Relaxed point defects in Ba3InScO5Cu2Te2 (Cmce)

Each is one defect in a periodic cell, named by the atoms that it adds and removes. Nearby atoms may have rearranged, and its site needn't be the most stable one. Unless it was free, the lattice is the bulk crystal's, which may come from another functional.

In in place of one Cu atom (Ba24Cu15In9O40Sc8Te16, charge +2), relaxed in r2SCAN:
112
Lattice="12.0574 0 0 0 0 12.0579 3.0144 -14.5724 0" pbc="T T T"
In 4.6 -14.563 0.042
O 4.472 -9.583 0.003
O 7.551 -9.555 0.005
O 13.586 -9.583 0.016
O 10.504 -9.544 0.008
Cu 7.659 -0.002 0.086
Te 8.991 -13.035 1.411
Te 2.859 -13.044 1.527
Ba 6.019 -11.188 1.485
Ba 12.001 -11.212 1.483
Sc 3.003 -9.269 1.519
Sc 9.029 -9.262 1.518
O 3.004 -7.335 1.526
Ba 6.042 -7.253 1.518
O 9.036 -7.328 1.535
Ba 12.058 -7.287 1.519
In 3.031 -5.26 1.494
In 9.063 -5.25 1.496
Ba 6.086 -3.36 1.548
Ba 12.073 -3.384 1.559
Te 9.093 -1.579 1.593
Te 3.14 -1.554 1.669
Cu 7.405 -0.025 2.95
O 4.509 -9.578 2.989
O 7.514 -9.569 2.98
O 10.536 -9.564 2.99
O 13.548 -9.586 2.985
O 1.538 -5.014 3.044
O 4.535 -5.002 3.031
O 7.563 -5.025 3.042
O 10.57 -5.026 3.034
Cu 1.359 -0.01 3.105
Cu 7.747 -14.479 3.176
Cu 10.62 -0.094 3.172
Te 12.005 -13.056 4.433
Te 5.979 -13.021 4.435
Ba 2.985 -11.205 4.49
Ba 9.024 -11.228 4.467
Sc 6.022 -9.257 4.467
Sc 12.049 -9.273 4.474
Ba 3.021 -7.275 4.517
O 6.024 -7.323 4.465
Ba 9.051 -7.268 4.514
O 12.065 -7.337 4.473
In 12.075 -5.26 4.574
In 6.046 -5.244 4.574
Ba 3.052 -3.374 4.606
Ba 9.071 -3.353 4.576
Te 6.088 -1.562 4.627
Te 12.107 -1.607 4.645
O 10.563 -9.553 5.969
O 4.529 -9.532 5.964
O 7.501 -9.546 5.961
O 13.529 -9.545 5.978
Cu 4.384 -0.02 5.965
Cu 10.411 -0.036 5.972
Cu 10.691 -14.568 6.138
O 1.553 -5.063 6.086
O 4.518 -5.062 6.094
O 10.544 -5.06 6.086
O 7.577 -5.046 6.088
Cu 1.645 0 6.08
Te 2.961 -13.013 7.419
Te 8.983 -13.031 7.444
Ba 6.003 -11.213 7.442
Ba 12.028 -11.253 7.479
In 3.005 -9.345 7.489
In 9.031 -9.349 7.481
Ba 6.033 -7.305 7.541
Ba 12.051 -7.347 7.545
O 3.026 -7.269 7.601
O 9.045 -7.27 7.578
Sc 3.029 -5.333 7.591
Sc 9.056 -5.333 7.584
Ba 6.056 -3.364 7.588
Ba 12.084 -3.412 7.572
Te 3.065 -1.574 7.617
Te 9.106 -1.566 7.644
Cu 1.322 -0.083 8.816
Cu 7.405 -0.016 8.947
O 4.512 -9.606 9.027
O 7.513 -9.588 9.014
O 10.547 -9.567 9.02
O 13.55 -9.586 9.02
Cu 13.618 -14.485 9.051
O 1.531 -5.023 9.078
O 4.533 -5.023 9.07
O 7.552 -5.04 9.071
O 10.567 -5.032 9.074
Cu 4.699 -0.086 9.056
Te 6.059 -13.027 10.351
Te 11.985 -13.012 10.465
Ba 2.974 -11.234 10.507
Ba 9.038 -11.222 10.513
Ba 3.011 -7.331 10.541
O 6.016 -7.264 10.517
Ba 9.041 -7.33 10.538
O 12.09 -7.273 10.537
Sc 6.036 -5.329 10.538
Sc 12.074 -5.339 10.543
In 12.05 -9.354 10.566
In 6.014 -9.337 10.56
Ba 3.055 -3.398 10.567
Ba 9.045 -3.406 10.585
Te 6.105 -1.58 10.63
Te 12.012 -1.567 10.55
Cu 4.504 -0.011 11.934
O 1.494 -5.014 12.049
Cu 10.309 -0.025 11.966
O 7.517 -5.056 12.05
O 4.57 -5.033 12.056
O 10.606 -5.043 12.052

In in place of one Cu atom (Ba24Cu15In9O40Sc8Te16, charge +1, atomic moments summing to 0.7 μB), loosely relaxed in r2SCAN:
112
Lattice="12.0574 0 0 0 0 12.0579 3.0144 -14.5724 0" pbc="T T T"
O 13.576 -9.57 0.015
O 10.5 -9.536 0
O 4.574 -5.054 0.003
O 1.49 -5.027 0
Cu 10.684 -14.571 0.082
In 1.695 0 0.057
Te 8.975 -13.068 1.416
Te 2.838 -13.006 1.55
Ba 6.008 -11.204 1.463
Ba 11.989 -11.213 1.48
Sc 2.995 -9.264 1.513
Sc 9.022 -9.262 1.507
O 2.996 -7.326 1.521
Ba 6.03 -7.258 1.51
O 9.034 -7.329 1.537
Ba 12.068 -7.271 1.519
In 9.068 -5.251 1.494
In 3.035 -5.235 1.514
Ba 6.095 -3.38 1.554
Ba 12.084 -3.374 1.556
Te 9.091 -1.59 1.585
Te 3.18 -1.744 1.757
O 4.505 -9.565 2.978
O 7.507 -9.577 2.963
O 10.527 -9.566 2.985
O 13.538 -9.562 2.985
O 7.578 -5.031 3.05
O 10.574 -5.024 3.033
Cu 1.366 -0.063 3.05
Cu 7.404 -0.058 2.951
O 4.549 -5.064 3.057
O 1.534 -5.041 3.066
Cu 7.725 -14.57 3.159
Cu 10.622 -0.094 3.171
Te 5.983 -13.054 4.407
Te 12.001 -13.054 4.432
Ba 9.018 -11.24 4.449
Ba 2.981 -11.207 4.48
Sc 6.023 -9.257 4.451
Sc 12.041 -9.27 4.472
Ba 3.026 -7.269 4.509
O 6.053 -7.328 4.474
Ba 9.051 -7.267 4.505
O 12.036 -7.334 4.488
In 12.072 -5.255 4.583
In 6.056 -5.248 4.586
Ba 9.074 -3.347 4.582
Te 6.088 -1.593 4.643
Te 12.106 -1.614 4.641
Ba 3.054 -3.396 4.65
O 4.52 -9.516 5.944
O 7.508 -9.55 5.935
O 10.56 -9.569 5.96
O 13.521 -9.547 5.974
Cu 4.397 -0.035 5.969
Cu 10.419 -0.04 5.97
O 1.543 -5.076 6.108
O 4.526 -5.077 6.119
O 7.578 -5.032 6.092
O 10.543 -5.042 6.089
Cu 1.647 -0.003 6.081
Cu 7.664 -0.002 6.117
Te 2.974 -13.013 7.416
Te 8.999 -13.024 7.432
Ba 6.01 -11.206 7.398
Ba 12.029 -11.259 7.474
In 2.998 -9.346 7.482
In 9.035 -9.344 7.462
Ba 6.029 -7.316 7.547
O 9.058 -7.261 7.542
Ba 12.052 -7.341 7.547
O 3.015 -7.27 7.616
Sc 3.023 -5.337 7.609
Sc 9.055 -5.326 7.58
Ba 6.054 -3.365 7.604
Ba 12.078 -3.39 7.584
Te 9.084 -1.561 7.639
Te 3.054 -1.548 7.646
Cu 4.383 -14.568 8.911
Cu 13.626 -14.482 9.048
O 4.51 -9.598 9.001
O 10.552 -9.553 9.007
O 13.543 -9.59 9.015
O 7.526 -9.533 8.986
Cu 7.399 -0.005 8.973
O 7.547 -5.051 9.071
O 1.526 -5.012 9.087
O 4.524 -5.02 9.086
O 10.559 -5.04 9.072
Cu 4.681 -0.015 9.089
Te 6.089 -12.845 10.29
Te 12.001 -13.009 10.477
Ba 2.978 -11.232 10.506
Ba 9.048 -11.213 10.497
In 6.014 -9.365 10.538
O 6.007 -7.277 10.51
Ba 9.031 -7.332 10.529
O 12.088 -7.264 10.531
Sc 6.028 -5.338 10.543
Sc 12.069 -5.33 10.546
Te 11.984 -1.575 10.531
In 12.049 -9.345 10.561
Ba 3.012 -7.328 10.558
Ba 3.047 -3.381 10.593
Ba 9.035 -3.396 10.578
Te 6.076 -1.562 10.635
Cu 7.472 -14.57 11.924
O 7.553 -9.55 12.049
O 7.52 -5.072 12.046
O 10.601 -5.035 12.05
Cu 10.345 -0.014 11.992
O 4.465 -9.565 12.053
